Relaxed crystal structures

La12RuIr6 (R-3), relaxed in r2SCAN:
{"group": "R-3", "cell": {"a": 12.803, "c": 12.198}, "sites": [["La", "18f", 0.022, 0.215, 0.3931], ["La", "18f", 0.0362, 0.2036, 0.8836], ["Ru", "3a", 0, 0, 0], ["Ir", "18f", 0.0451, 0.2637, 0.6494]]}

RuIr3Sn8 (Pm-3m), relaxed in r2SCAN:
{"group": "Pm-3m", "cell": {"a": 6.36}, "sites": [["Ru", "1a", 0, 0, 0], ["Ir", "3c", 0, 0.5, 0.5], ["Sn", "8g", 0.2488, 0.2488, 0.2488]]}

RuIr3Zn12 (P-6m2), relaxed in r2SCAN:
{"group": "P-6m2", "cell": {"a": 5.37, "c": 8.691}, "sites": [["Ru", "1c", "1/3", "2/3", 0], ["Ir", "1d", "1/3", "2/3", 0.5], ["Ir", "2i", "2/3", "1/3", 0.245], ["Zn", "3j", 0.8329, 0.1671, 0], ["Zn", "3k", 0.8304, 0.1696, 0.5], ["Zn", "6n", 0.1697, 0.8303, 0.2506]]}

RuIr3Te8 (P-3m1), relaxed in r2SCAN:
{"group": "P-3m1", "cell": {"a": 7.851, "c": 5.625}, "sites": [["Ru", "1a", 0, 0, 0], ["Ir", "3e", 0.5, 0, 0], ["Te", "6i", 0.166, 0.834, 0.7521], ["Te", "2d", "1/3", "2/3", 0.2461]]}

RuIr2Sn7 (I4/mmm), relaxed in r2SCAN:
{"group": "I4/mmm", "cell": {"a": 9.432, "c": 9.369}, "sites": [["Ru", "4e", 0, 0, 0.3429], ["Ir", "8i", 0.3433, 0, 0], ["Sn", "8j", 0.2521, 0.5, 0], ["Sn", "4d", 0, 0.5, 0.25], ["Sn", "16m", 0.1623, 0.1623, 0.1654]]}

RuIrZn6 (P-3m1), relaxed in r2SCAN:
{"group": "P-3m1", "cell": {"a": 5.359, "c": 8.698}, "sites": [["Ru", "2d", "1/3", "2/3", 0.1224], ["Ir", "2d", "1/3", "2/3", 0.6343], ["Zn", "6i", 0.8323, 0.1677, 0.1243], ["Zn", "6i", 0.8293, 0.1707, 0.6225]]}

RuIr2Zn9 (P63/mmc), relaxed in r2SCAN:
{"group": "P6_3/mmc", "cell": {"a": 5.355, "c": 13.105}, "sites": [["Ru", "2c", "1/3", "2/3", 0.25], ["Ir", "4f", "1/3", "2/3", 0.5909], ["Zn", "6h", 0.8348, 0.6696, 0.25], ["Zn", "12k", 0.8289, 0.6578, 0.5809]]}

RuIr2Zn9 (R-3m), relaxed in r2SCAN:
{"group": "R-3m", "cell": {"a": 5.319, "c": 20.012}, "sites": [["Ru", "3a", 0, 0, 0], ["Ir", "6c", 0, 0, 0.2316], ["Zn", "9e", 0.5, 0, 0], ["Zn", "18h", 0.5054, 0.4946, 0.219]]}

RuIr2Zn9 (I4/mmm), relaxed in r2SCAN:
{"group": "I4/mmm", "cell": {"a": 3.774, "c": 45.557}, "sites": [["Ru", "4e", 0, 0, 0.0394], ["Ir", "4e", 0, 0, 0.2927], ["Ir", "4e", 0, 0, 0.3736], ["Zn", "4e", 0, 0, 0.1236], ["Zn", "4e", 0, 0, 0.209], ["Zn", "4e", 0, 0, 0.4575], ["Zn", "4c", 0, 0.5, 0], ["Zn", "8g", 0, 0.5, 0.0829], ["Zn", "8g", 0, 0.5, 0.1666], ["Zn", "4d", 0, 0.5, 0.25]]}

RuIr2Zn9 (P-3m1), relaxed in r2SCAN:
{"group": "P-3m1", "cell": {"a": 4.252, "c": 10.424}, "sites": [["Ru", "1a", 0, 0, 0], ["Ir", "2d", "1/3", "2/3", 0.3324], ["Zn", "2d", "1/3", "2/3", 0.0827], ["Zn", "2d", "1/3", "2/3", 0.5831], ["Zn", "2d", "1/3", "2/3", 0.836], ["Zn", "2c", 0, 0, 0.2496], ["Zn", "1b", 0, 0, 0.5]]}
